Relaxed point defects in ErTaO4 (P2/c)

Each is one defect in a periodic cell, named by the atoms that it adds and removes. Nearby atoms may have rearranged, and its site needn't be the most stable one. Unless it was free, the lattice is the bulk crystal's, which may come from another functional.

O in place of one Ta atom (Er16O65Ta15, charge -1), loosely relaxed in r2SCAN:
96
Lattice="0 10.8075 0 -10.1515 5.4037 0.0054 -1.1555 5.4037 10.4645" pbc="T T T"
O -1.387 3.087 0.026
O -8.794 13.145 0.008
O -1.327 8.461 0.056
O -6.426 13.846 0.053
O -3.861 4.998 0.493
O -3.888 10.379 0.507
O -8.942 15.786 0.51
O -8.594 10.389 0.623
Ta -2.696 3.797 1.316
Er -10.198 6.741 1.346
Er -5.322 6.739 1.293
Ta -2.676 9.199 1.317
O -7.751 9.619 1.313
Er -5.184 12.139 1.257
Ta -7.761 14.587 1.318
Er -0.182 6.735 1.375
O -6.903 10.386 2.003
O -6.579 4.978 2.123
O -1.481 4.977 2.121
O -1.51 10.402 2.137
O -1.702 2.345 2.634
O -3.986 8.487 2.606
O -6.727 13.144 2.628
O -9.092 13.848 2.588
O -4.044 13.865 2.577
O -1.638 7.778 2.664
O -9.175 8.318 2.725
O -6.592 7.735 2.841
O -4.154 5.846 3.1
O -9.268 11.243 3.11
O -4.265 11.247 3.096
O -9.201 16.594 3.135
Ta -2.981 7.031 3.932
Ta -8.044 7.088 3.911
Er -5.554 9.442 3.934
Er -10.571 9.502 3.925
Ta -8.05 12.428 3.911
Ta -3.016 12.412 3.911
Er -10.585 14.968 3.941
Er -5.53 14.986 3.933
O -1.796 5.836 4.745
O -6.856 11.191 4.657
O -1.828 11.229 4.744
O -6.916 16.588 4.791
O -4.315 7.741 5.209
O -4.312 13.149 5.2
O -9.375 13.156 5.175
O -6.995 13.809 5.242
O -9.361 7.73 5.305
O -7.011 8.421 5.337
O -1.941 8.444 5.27
O -1.947 13.827 5.265
O -4.453 10.343 5.714
O -9.507 10.359 5.709
O -4.448 15.761 5.741
O -9.565 15.747 5.776
Er -5.83 6.64 6.542
Ta -3.262 9.164 6.549
Er -5.8 12.033 6.529
Ta -8.309 14.557 6.522
Ta -3.263 14.555 6.549
Ta -8.366 9.154 6.578
Er -10.842 12.045 6.56
Er -10.873 17.435 6.577
O -7.111 10.343 7.323
O -2.078 4.955 7.356
O -2.073 10.345 7.38
O -7.169 15.763 7.39
O -4.582 8.447 7.826
O -7.315 13.13 7.797
O -9.661 13.827 7.766
O -4.579 13.83 7.836
O -2.208 7.74 7.886
O -7.299 7.752 7.925
O -2.216 13.15 7.897
O -9.677 19.212 7.863
O -9.76 11.18 8.309
O -4.698 11.231 8.354
O -9.817 16.595 8.445
O -4.727 16.644 8.353
Ta -3.543 7.034 9.163
Er -6.093 9.568 9.162
Ta -3.509 12.411 9.189
Ta -8.635 12.49 9.187
Er -11.123 14.846 9.169
Er -6.11 14.906 9.178
Ta -8.623 17.834 9.192
Er -11.147 20.389 9.168
O -2.371 5.851 10
O -7.472 11.191 9.966
O -2.255 11.249 10.001
O -7.402 16.649 9.989
O -10.091 13.14 10.255
O -4.889 7.781 10.43
O -7.508 13.719 10.382
O -4.828 13.152 10.462

O in place of one Ta atom (Er16O65Ta15, charge -3), loosely relaxed in r2SCAN:
96
Lattice="0 10.8075 0 -10.1515 5.4037 0.0054 -1.1555 5.4037 10.4645" pbc="T T T"
O -3.643 7.73 0.038
O -1.333 8.485 0.018
O -6.439 13.801 0.104
O -8.593 10.822 0.443
O -8.95 5.032 0.515
O -3.898 4.986 0.497
O -3.875 10.374 0.532
Ta -2.708 3.787 1.297
Er -5.34 6.747 1.253
Ta -2.657 9.19 1.321
O -7.74 9.979 1.29
Er -10.288 12.131 1.341
Er -5.228 12.13 1.284
Ta -7.759 14.637 1.313
Er -10.174 6.751 1.37
O -6.564 5.028 2.11
O -1.49 4.97 2.088
O -1.467 10.39 2.119
O -6.902 10.798 2.168
O -9.08 13.803 2.523
O -1.724 2.325 2.578
O -1.632 7.775 2.646
O -3.967 8.53 2.643
O -4.033 13.889 2.6
O -6.675 13.293 2.693
O -6.578 7.756 2.839
O -9.228 8.233 2.774
O -4.158 5.871 3.094
O -4.248 11.265 3.116
O -9.122 16.502 3.113
O -9.348 11.261 3.152
Ta -7.993 12.364 3.839
Ta -2.98 7.046 3.928
Ta -8.056 7.094 3.882
Er -10.559 9.506 3.887
Er -5.611 9.494 3.88
Ta -3 12.429 3.905
Er -10.546 14.925 3.909
Er -5.555 15.005 3.923
O -1.8 5.841 4.732
O -1.796 11.232 4.703
O -6.864 11.187 4.753
O -6.905 16.583 4.791
O -9.329 13.108 5.138
O -4.297 7.701 5.241
O -1.929 8.459 5.247
O -4.286 13.116 5.235
O -6.972 13.787 5.229
O -1.938 13.839 5.228
O -9.318 7.655 5.35
O -7 8.413 5.332
O -9.526 10.296 5.722
O -4.453 10.316 5.709
O -9.568 15.692 5.749
O -4.456 15.737 5.753
Er -5.858 6.628 6.548
Ta -3.261 9.135 6.541
Er -10.813 12.031 6.543
Er -5.803 12.013 6.539
Ta -8.301 14.51 6.492
Ta -3.26 14.536 6.542
Er -10.869 17.417 6.547
Ta -8.37 9.102 6.598
O -2.064 4.929 7.331
O -7.103 10.288 7.336
O -2.07 10.318 7.373
O -7.145 15.701 7.369
O -7.354 13.059 7.739
O -2.223 7.702 7.842
O -4.592 8.458 7.836
O -2.236 13.114 7.846
O -9.67 13.819 7.756
O -7.346 7.704 7.95
O -4.582 13.839 7.857
O -9.7 19.191 7.864
O -9.768 11.181 8.3
O -9.806 16.589 8.328
O -4.725 11.232 8.38
O -4.716 16.646 8.351
Ta -3.539 7.046 9.155
Er -6.13 9.519 9.179
Ta -3.521 12.428 9.177
Ta -8.616 12.498 9.206
Er -11.063 14.899 9.204
Er -6.112 14.91 9.203
Er -11.116 20.41 9.168
Ta -8.685 17.764 9.255
O -7.316 16.669 9.931
O -2.361 5.873 9.991
O -7.55 11.097 9.974
O -2.27 11.266 9.968
O -10.094 13.165 10.247
O -7.441 13.631 10.316
O -4.888 7.775 10.436
O -2.552 8.531 10.441
O -10.003 18.702 10.395

O in place of one Ta atom (Er16O65Ta15, charge -5), loosely relaxed in r2SCAN:
96
Lattice="0 10.8075 0 -10.1515 5.4037 0.0054 -1.1555 5.4037 10.4645" pbc="T T T"
O -3.668 7.729 0.059
O -8.772 10.962 0.062
O -6.46 13.768 0.089
O -3.928 4.952 0.505
O -8.967 5.09 0.506
O -3.912 10.35 0.542
Er -5.335 6.739 1.224
Er -10.244 12.14 1.235
Ta -2.674 3.802 1.286
Er -10.218 6.752 1.257
Ta -2.675 9.186 1.331
Er -5.282 12.109 1.301
Ta -7.729 14.694 1.267
O -1.472 5.002 2.049
O -6.599 5.124 2.115
O -1.449 10.399 2.052
O -9.088 8.503 2.471
O -6.786 11.043 2.468
O -8.999 13.88 2.51
O -1.623 2.365 2.567
O -1.618 7.792 2.599
O -6.588 13.469 2.647
O -3.945 8.586 2.721
O -3.939 13.945 2.661
O -6.484 7.703 2.81
O -4.141 5.905 3.076
O -4.157 11.296 3.09
O -9.385 11.402 3.087
O -9.2 16.69 3.077
O -8.333 9.132 3.575
Ta -7.815 12.28 3.684
Er -5.802 9.613 3.78
Er -10.51 14.915 3.844
Ta -7.963 7.106 3.885
Ta -2.963 7.075 3.923
Er -10.502 9.613 3.909
Ta -2.943 12.457 3.886
Er -5.545 15.048 3.879
O -1.744 11.237 4.647
O -1.749 5.864 4.689
O -6.899 16.598 4.771
O -7 11.146 4.954
O -9.266 13.053 5.147
O -1.913 8.512 5.18
O -6.911 13.759 5.176
O -1.909 13.872 5.199
O -9.306 7.604 5.31
O -4.212 13.008 5.295
O -4.179 7.543 5.372
O -6.896 8.335 5.43
O -9.517 15.651 5.636
O -4.503 10.233 5.668
O -4.47 15.665 5.737
O -9.585 10.218 5.841
Ta -8.313 14.435 6.415
Ta -3.269 9.105 6.507
Er -10.767 12.026 6.518
Ta -3.254 14.498 6.532
Er -10.859 17.401 6.481
Er -5.879 6.603 6.592
Ta -8.346 8.999 6.634
Er -5.821 11.974 6.55
O -2.074 4.907 7.313
O -2.077 10.299 7.335
O -7.1 15.616 7.296
O -7.151 10.238 7.406
O -7.355 13.025 7.747
O -9.671 13.797 7.728
O -2.259 7.652 7.765
O -2.258 13.066 7.809
O -4.593 8.477 7.871
O -4.593 13.854 7.874
O -9.736 19.129 7.879
O -7.385 7.634 7.956
O -9.705 16.522 8.067
O -9.798 11.192 8.33
O -4.784 11.234 8.393
O -4.725 16.645 8.378
Ta -3.544 7.071 9.131
Er -11.122 20.42 9.149
Er -6.169 9.453 9.188
Ta -3.571 12.446 9.158
Ta -8.635 12.498 9.197
Er -6.153 14.921 9.189
Er -11.002 15.002 9.201
Ta -8.865 17.612 9.346
O -2.391 11.24 9.945
O -7.345 16.641 9.949
O -2.359 5.882 9.958
O -7.583 11.084 9.994
O -10.109 13.195 10.211
O -7.479 13.648 10.33
O -2.529 8.525 10.417
O -2.528 13.899 10.435
O -10.038 18.833 10.395
O -4.868 7.76 10.462

O in place of one Ta atom (Er16O65Ta15, charge +2, atomic moments summing to 0.8 μB), loosely relaxed in r2SCAN:
96
Lattice="0 10.8075 0 -10.1515 5.4037 0.0054 -1.1555 5.4037 10.4645" pbc="T T T"
O -1.34 3.048 0.047
O -6.515 13.793 0.026
O -1.393 8.454 0.079
O -8.936 15.714 0.442
O -3.855 4.963 0.495
O -3.874 10.397 0.487
O -8.419 11.805 0.507
Er -10.242 6.693 1.234
Er -5.172 12.122 1.223
Ta -2.661 3.765 1.312
Er -5.202 6.603 1.282
Ta -2.736 9.196 1.334
Ta -7.753 14.577 1.34
Er -0.299 6.732 1.445
O -7.538 8.759 1.968
O -6.556 4.93 2.129
O -1.51 4.987 2.144
O -1.55 10.407 2.12
O -7.026 9.892 2.255
O -4.001 13.812 2.545
O -4.092 8.437 2.589
O -6.728 13.08 2.624
O -9.105 13.835 2.572
O -1.612 2.362 2.659
O -1.702 7.828 2.726
O -6.792 7.64 2.779
O -9.063 8.329 2.755
O -9.256 16.568 3.012
O -4.15 5.812 3.106
O -9.275 11.219 3.132
O -4.247 11.219 3.095
Er -0.471 9.548 3.909
Ta -8.07 12.426 3.916
Ta -2.99 12.401 3.897
Er -5.475 14.906 3.93
Er -0.466 4.17 3.974
Ta -3.027 7.036 3.955
Ta -8.253 6.851 4.131
Er -5.49 9.506 4.087
O -6.772 5.854 4.682
O -1.804 5.852 4.735
O -6.861 11.219 4.701
O -1.808 11.221 4.756
O -4.341 7.797 5.207
O -9.401 13.222 5.157
O -4.313 13.152 5.156
O -7.007 13.836 5.242
O -9.496 7.77 5.29
O -7.098 8.405 5.302
O -1.951 8.451 5.307
O -1.964 13.828 5.265
O -9.319 15.942 5.561
O -4.432 4.974 5.704
O -9.517 10.385 5.747
O -4.432 10.396 5.767
Er -10.864 12.089 6.53
Ta -8.319 14.585 6.495
Ta -3.275 14.57 6.524
Er -5.786 6.663 6.551
Ta -8.358 9.182 6.597
Ta -3.244 9.186 6.577
Er -5.8 12.076 6.553
Er -0.771 12.071 6.595
O -2.095 4.987 7.318
O -7.13 10.366 7.349
O -7.117 15.771 7.3
O -2.068 10.392 7.382
O -9.693 13.862 7.702
O -4.58 8.43 7.816
O -7.323 13.178 7.843
O -4.578 13.799 7.784
O -7.266 7.727 7.902
O -2.195 7.796 7.915
O -2.203 13.186 7.925
O -9.642 19.226 7.9
O -9.813 11.221 8.314
O -9.772 16.561 8.337
O -4.683 16.614 8.317
O -4.701 11.212 8.365
Ta -3.552 7.039 9.145
Ta -8.651 12.453 9.14
Er -11.146 14.875 9.116
Er -6.042 14.943 9.107
Er -1.074 14.989 9.09
Er -6.099 9.542 9.151
Ta -3.516 12.407 9.185
Ta -8.574 17.758 9.152
O -7.288 16.599 9.902
O -2.354 5.85 9.954
O -7.467 11.212 9.957
O -2.282 11.233 10.012
O -9.98 13.251 10.28
O -4.882 7.78 10.409
O -4.884 13.148 10.422
O -7.414 13.684 10.446
O -10.087 18.506 10.424

O in place of one Ta atom (Er16O65Ta15, charge -2, atomic moments summing to 0.9 μB), loosely relaxed in r2SCAN:
96
Lattice="0 10.8075 0 -10.1515 5.4037 0.0054 -1.1555 5.4037 10.4645" pbc="T T T"
O -1.398 3.1 0.012
O -3.642 7.735 0.017
O -1.315 8.468 0.049
O -6.426 13.824 0.071
O -3.875 4.992 0.493
O -3.882 10.371 0.514
O -8.954 15.792 0.52
O -8.642 10.512 0.601
Ta -2.707 3.79 1.313
Er -5.336 6.744 1.266
Ta -2.662 9.194 1.317
O -7.76 9.742 1.319
Er -5.207 12.131 1.26
Ta -7.761 14.598 1.318
Er -10.183 6.744 1.37
Er -0.161 6.727 1.372
O -6.87 10.507 2.033
O -6.567 4.984 2.116
O -1.487 4.967 2.117
O -1.493 10.396 2.137
O -1.728 2.33 2.613
O -3.97 8.505 2.621
O -9.095 13.824 2.567
O -4.053 13.873 2.584
O -1.631 7.772 2.659
O -6.717 13.182 2.65
O -6.582 7.728 2.846
O -9.212 8.255 2.766
O -4.151 5.853 3.099
O -9.291 11.25 3.143
O -4.268 11.25 3.102
O -9.158 16.531 3.132
Ta -2.978 7.034 3.934
Ta -8.067 7.096 3.895
Er -5.575 9.446 3.913
Er -10.562 9.488 3.91
Ta -8.045 12.424 3.904
Ta -3.021 12.413 3.911
Er -10.572 14.958 3.934
Er -5.543 14.998 3.932
O -1.797 5.839 4.749
O -6.855 11.199 4.677
O -1.821 11.233 4.735
O -6.913 16.586 4.796
O -4.312 7.732 5.217
O -4.31 13.143 5.211
O -9.369 13.153 5.172
O -6.994 13.81 5.234
O -9.345 7.703 5.341
O -7.012 8.428 5.333
O -1.938 8.453 5.268
O -1.945 13.83 5.255
O -9.514 10.344 5.711
O -4.45 10.34 5.711
O -4.449 15.757 5.746
O -9.576 15.733 5.779
Er -5.843 6.638 6.535
Ta -3.261 9.16 6.548
Er -5.802 12.026 6.528
Ta -8.307 14.551 6.517
Ta -3.262 14.55 6.548
Ta -8.369 9.147 6.583
Er -10.831 12.042 6.565
Er -10.872 17.43 6.575
O -7.1 10.329 7.321
O -2.075 4.95 7.351
O -2.075 10.342 7.385
O -7.162 15.747 7.389
O -4.584 8.455 7.829
O -7.332 13.105 7.758
O -9.663 13.834 7.77
O -4.577 13.832 7.843
O -7.309 7.749 7.928
O -2.211 7.731 7.879
O -2.215 13.143 7.884
O -9.682 19.215 7.867
O -9.763 11.183 8.306
O -4.725 16.647 8.347
O -4.703 11.234 8.362
O -9.82 16.602 8.426
Ta -3.545 7.033 9.162
Er -6.105 9.554 9.167
Ta -3.502 12.413 9.186
Ta -8.61 12.501 9.207
Er -11.102 14.85 9.189
Er -6.116 14.893 9.191
Ta -8.631 17.828 9.198
Er -11.134 20.402 9.17
O -2.372 5.854 9.999
O -7.517 11.128 9.969
O -2.254 11.251 9.996
O -7.383 16.655 9.957
O -10.095 13.134 10.255
O -7.463 13.657 10.337
O -4.893 7.772 10.435
O -9.961 18.588 10.449

O in place of one Ta atom (Er16O65Ta15, charge -4, atomic moments summing to 0.9 μB), loosely relaxed in r2SCAN:
96
Lattice="0 10.8075 0 -10.1515 5.4037 0.0054 -1.1555 5.4037 10.4645" pbc="T T T"
O -3.664 7.712 0.062
O -8.766 10.96 0.067
O -6.441 13.756 0.115
O -3.965 4.944 0.508
O -8.971 5.08 0.519
O -3.904 10.339 0.544
Er -10.255 6.743 1.195
Er -10.237 12.147 1.228
Ta -2.693 3.81 1.268
Er -5.336 6.727 1.257
Ta -2.654 9.182 1.316
Er -5.288 12.073 1.319
Ta -7.708 14.706 1.274
O -1.578 5.077 2.063
O -9.384 8.791 2.104
O -1.45 10.413 2.058
O -6.643 5.133 2.226
O -6.78 10.961 2.514
O -8.985 13.921 2.523
O -1.597 2.418 2.595
O -1.613 7.818 2.614
O -3.938 13.916 2.632
O -3.959 8.555 2.682
O -6.585 13.421 2.662
O -6.518 7.743 2.846
O -9.204 16.869 3.047
O -4.161 5.892 3.109
O -4.126 11.281 3.103
O -9.385 11.405 3.094
O -8.669 8.878 3.253
Ta -7.81 12.261 3.718
Er -5.687 9.627 3.841
Er -10.522 14.923 3.844
Er -0.518 4.324 3.9
Ta -2.993 7.099 3.912
Ta -2.918 12.463 3.887
Er -5.483 14.969 3.924
Ta -7.842 6.968 3.974
O -1.783 5.907 4.733
O -1.722 11.249 4.655
O -6.814 16.512 4.867
O -6.98 11.135 4.975
O -1.92 8.535 5.175
O -9.259 13.052 5.156
O -4.227 13.064 5.247
O -6.901 13.736 5.202
O -1.9 13.867 5.216
O -9.221 7.589 5.32
O -4.219 7.619 5.329
O -6.923 8.364 5.363
O -9.46 15.672 5.591
O -4.463 10.287 5.704
O -9.575 10.217 5.776
O -4.429 15.693 5.765
Ta -8.301 14.442 6.426
Ta -3.244 9.123 6.524
Er -10.749 12.036 6.538
Er -10.829 17.418 6.477
Ta -8.356 9.023 6.622
Er -5.806 11.985 6.57
Ta -3.242 14.499 6.556
Er -5.835 6.613 6.654
O -2.049 4.899 7.319
O -2.046 10.308 7.34
O -7.092 15.611 7.324
O -7.146 10.242 7.408
O -9.661 13.799 7.715
O -2.259 7.66 7.76
O -7.337 13.024 7.779
O -2.251 13.052 7.814
O -9.736 19.129 7.85
O -4.6 8.453 7.856
O -4.588 13.831 7.872
O -7.374 7.645 7.953
O -9.683 16.521 8.063
O -9.767 11.167 8.313
O -4.772 11.21 8.402
O -4.717 16.625 8.393
Ta -3.548 7.071 9.13
Er -11.104 20.407 9.147
Er -6.18 9.439 9.185
Ta -3.567 12.425 9.161
Ta -8.613 12.47 9.205
Er -6.151 14.892 9.204
Er -10.989 15.005 9.199
Ta -8.846 17.606 9.345
O -2.369 5.858 9.929
O -2.388 11.224 9.958
O -7.338 16.628 9.953
O -7.607 11.048 10.052
O -10.109 13.176 10.174
O -2.525 8.516 10.427
O -7.479 13.616 10.357
O -2.514 13.888 10.436
O -10.017 18.83 10.391
O -4.87 7.753 10.457

Er in place of one O atom (Er17O63Ta16, charge +1, atomic moments summing to 1.8 μB), loosely relaxed in r2SCAN:
96
Lattice="0 10.8075 0 -10.1515 5.4037 0.0054 -1.1555 5.4037 10.4645" pbc="T T T"
O -1.346 2.987 0.079
O -1.35 8.446 0.072
O -6.421 13.861 0.066
O -3.88 4.949 0.456
O -8.917 4.996 0.466
O -3.846 10.391 0.504
O -9 10.368 0.553
Er -10.254 6.634 1.196
Er -5.183 6.657 1.241
Er -0.147 6.722 1.238
Ta -2.698 3.772 1.286
Ta -7.78 9.177 1.322
Ta -2.639 9.225 1.327
Er -5.235 12.08 1.284
Ta -7.737 14.635 1.321
O -1.541 5.031 2.047
O -6.621 10.44 2.098
O -6.616 5.085 2.196
O -1.454 10.409 2.164
O -6.537 7.889 2.525
O -9.054 8.404 2.634
O -3.943 8.497 2.614
O -3.988 13.842 2.594
O -9.054 13.881 2.553
O -1.635 2.352 2.7
O -1.604 7.78 2.681
O -6.662 13.25 2.671
O -4.16 5.849 3.094
O -4.179 11.225 3.08
O -9.209 11.344 3.066
O -9.099 16.603 3.083
Ta -7.589 6.897 3.827
Er -0.431 4.54 3.886
Ta -3.018 7.083 3.917
Er -0.436 9.406 3.925
Er -5.522 9.572 3.889
Ta -3.089 12.44 3.939
Ta -7.992 12.506 3.917
Er -5.465 14.932 3.959
Er -10.294 17.93 4.245
O -6.86 11.24 4.682
O -1.827 5.906 4.773
O -1.842 11.238 4.792
O -6.757 16.458 4.897
O -4.318 7.76 5.207
O -6.934 8.321 5.168
O -9.397 13.198 5.162
O -4.345 13.174 5.199
O -1.949 8.464 5.294
O -7.029 13.835 5.281
O -1.891 13.827 5.278
O -4.378 4.97 5.742
O -4.43 10.388 5.709
O -9.569 15.848 5.707
O -9.558 10.398 5.773
Ta -8.437 8.995 6.384
Ta -3.302 9.154 6.544
Ta -8.373 14.619 6.527
Er -5.784 6.636 6.607
Er -5.876 12.006 6.55
Er -10.87 12.089 6.588
Ta -3.228 14.564 6.559
Er -0.827 11.971 6.948
O -7.151 10.253 7.208
O -2.058 4.966 7.355
O -2.135 10.313 7.448
O -7.196 15.768 7.406
O -4.61 8.401 7.806
O -4.6 13.829 7.812
O -9.689 13.86 7.781
O -9.708 19.161 7.797
O -7.299 7.745 7.898
O -2.238 7.73 7.914
O -7.32 13.149 7.854
O -2.258 13.21 7.973
O -4.779 11.222 8.343
O -9.828 11.248 8.375
O -4.732 16.599 8.365
O -9.78 16.553 8.493
Er -6.154 9.528 9.061
Ta -8.616 12.449 9.138
Ta -3.565 7.008 9.168
Er -1.026 9.477 9.224
Ta -3.625 12.432 9.179
Er -6.095 14.936 9.167
Ta -8.595 17.856 9.182
Er -11.147 20.338 9.151
O -7.447 11.224 9.948
O -2.387 11.245 9.94
O -2.379 16.593 9.967
O -7.412 16.652 9.981
O -4.881 7.763 10.427
O -9.97 13.189 10.407
O -4.897 13.192 10.445
O -9.943 18.61 10.421
O -7.622 13.865 10.454

Er in place of one O atom (Er17O63Ta16, charge +3), loosely relaxed in r2SCAN:
96
Lattice="0 10.8075 0 -10.1515 5.4037 0.0054 -1.1555 5.4037 10.4645" pbc="T T T"
O -1.347 8.446 0.029
O -6.475 8.46 0.027
O -1.355 2.962 0.058
O -6.416 13.856 0.084
O -3.92 4.942 0.49
O -8.929 4.997 0.463
O -3.852 10.391 0.503
O -9.022 10.348 0.586
Er -0.156 1.197 1.156
Er -0.151 6.764 1.186
Ta -2.714 3.75 1.255
Er -5.185 6.692 1.254
Ta -2.648 9.206 1.301
Er -5.247 12.071 1.269
Ta -7.732 14.663 1.323
Ta -7.787 9.182 1.358
O -1.579 5.065 1.96
O -1.471 10.395 2.136
O -6.644 10.455 2.114
O -6.758 5.19 2.305
O -6.559 7.888 2.577
O -3.968 8.493 2.597
O -3.959 13.841 2.614
O -9.032 13.939 2.562
O -1.614 2.351 2.659
O -1.617 7.782 2.659
O -6.635 13.292 2.683
O -9.065 8.468 2.751
O -9.229 11.419 3.046
O -4.178 5.861 3.11
O -4.197 11.214 3.069
O -9.247 16.677 3.174
Er -0.505 4.663 3.747
Ta -7.605 6.842 3.822
Ta -3.04 7.12 3.908
Er -0.443 9.429 3.918
Er -5.53 9.577 3.896
Ta -3.122 12.433 3.907
Ta -7.969 12.532 3.92
Er -5.457 14.945 3.97
Er -10.343 18.086 4.255
O -6.873 11.25 4.71
O -1.77 11.292 4.719
O -1.818 5.952 4.768
O -6.739 16.48 4.923
O -4.348 7.784 5.202
O -6.972 8.329 5.161
O -9.383 13.159 5.193
O -4.318 13.174 5.195
O -1.852 13.865 5.232
O -1.977 8.503 5.265
O -7.02 13.848 5.297
O -9.536 10.066 5.625
O -4.355 4.966 5.745
O -4.407 10.42 5.701
O -9.577 15.828 5.753
Ta -8.268 9.005 6.483
Ta -3.317 9.151 6.539
Ta -3.198 14.559 6.546
Er -5.747 6.604 6.63
Er -10.875 12.081 6.602
Er -5.837 12.054 6.561
Ta -8.374 14.592 6.562
Er -0.805 11.863 6.958
O -2.02 4.949 7.335
O -7.13 10.289 7.263
O -7.202 15.763 7.416
O -2.129 10.295 7.452
O -9.669 19.069 7.725
O -4.61 8.391 7.81
O -9.697 13.829 7.812
O -4.579 13.823 7.795
O -7.256 7.748 7.923
O -2.243 7.702 7.876
O -7.318 13.139 7.891
O -2.229 13.177 7.92
O -9.764 11.196 8.317
O -4.775 11.217 8.351
O -4.723 16.571 8.37
O -9.784 16.527 8.533
Ta -3.564 6.997 9.15
Er -6.108 9.526 9.126
Er -11.125 20.318 9.121
Er -1.025 9.449 9.248
Ta -8.622 12.431 9.169
Ta -3.608 12.439 9.156
Er -6.097 14.914 9.176
Ta -8.587 17.845 9.194
O -2.375 11.243 9.908
O -2.368 16.573 9.921
O -7.465 11.204 9.994
O -7.417 16.636 9.984
O -4.887 7.764 10.417
O -9.972 13.162 10.446
O -4.892 13.182 10.436
O -9.931 18.627 10.403

Er in place of one O atom (Er17O63Ta16, charge +5), loosely relaxed in r2SCAN:
96
Lattice="0 10.8075 0 -10.1515 5.4037 0.0054 -1.1555 5.4037 10.4645" pbc="T T T"
O -6.436 8.436 0.049
O -1.334 2.936 0.111
O -1.311 8.431 0.071
O -6.395 13.828 0.068
O -3.869 4.981 0.445
O -8.907 4.994 0.486
O -3.831 10.417 0.487
O -9.01 10.314 0.609
Er -0.149 1.228 1.19
Ta -2.696 3.788 1.237
Er -5.101 6.724 1.17
Er -0.159 6.733 1.236
Ta -7.74 9.178 1.332
Ta -2.609 9.249 1.294
Er -5.208 12.078 1.261
Ta -7.788 14.531 1.255
O -1.576 5.084 1.985
O -6.614 10.453 2.113
O -6.752 5.204 2.219
O -1.477 10.444 2.176
O -9.073 13.875 2.535
O -6.415 7.898 2.646
O -3.942 8.546 2.576
O -3.87 13.844 2.605
O -1.636 7.793 2.69
O -8.912 8.221 2.662
O -6.652 13.309 2.676
O -1.451 2.413 2.82
O -4.193 5.88 3.082
O -9.243 11.349 3.104
O -4.122 11.258 3.073
O -9.254 16.595 3.191
Ta -7.487 6.569 3.418
Er -0.636 4.657 3.83
Ta -3.112 7.169 3.908
Er -0.483 9.413 3.938
Er -5.447 9.684 3.857
Ta -2.992 12.447 3.923
Ta -7.998 12.517 3.922
Er -5.385 14.898 3.987
Er -10.124 18.109 4.391
O -6.882 11.241 4.716
O -6.644 5.752 4.802
O -1.9 5.987 4.788
O -1.655 11.323 4.76
O -4.51 7.874 5.146
O -8.066 7.926 5.178
O -9.398 13.225 5.173
O -4.235 13.206 5.173
O -2.057 8.512 5.286
O -1.756 13.843 5.324
O -7.019 13.877 5.282
O -4.35 4.975 5.75
O -9.625 10.248 5.682
O -4.376 10.482 5.688
O -9.513 15.955 5.757
Er -0.743 6.697 6.603
Ta -8.425 9.179 6.611
Ta -3.381 9.162 6.559
Er -5.806 12.101 6.551
Ta -8.38 14.614 6.551
Ta -3.189 14.57 6.57
Er -5.775 6.578 6.652
Er -0.923 11.821 6.984
O -7.067 10.298 7.224
O -2.031 4.973 7.37
O -7.196 15.788 7.393
O -2.185 10.271 7.504
O -9.742 19.085 7.714
O -4.655 8.353 7.785
O -9.709 13.827 7.78
O -4.582 13.816 7.772
O -2.263 7.704 7.913
O -7.297 7.785 7.909
O -7.319 13.171 7.875
O -2.24 13.2 7.964
O -9.69 11.134 8.273
O -4.755 11.212 8.328
O -4.714 16.556 8.358
O -9.795 16.525 8.525
Er -6.089 9.52 9.119
Ta -8.609 12.416 9.14
Er -11.159 20.33 9.147
Ta -3.56 6.97 9.167
Ta -3.595 12.417 9.166
Er -6.075 14.913 9.163
Ta -8.562 17.803 9.17
Er -11.173 14.826 9.269
O -2.366 11.227 9.933
O -7.427 11.213 9.963
O -7.416 16.61 9.99
O -2.374 16.557 9.968
O -4.882 7.796 10.399
O -9.951 13.142 10.397
O -4.864 13.227 10.403
O -9.906 18.61 10.415
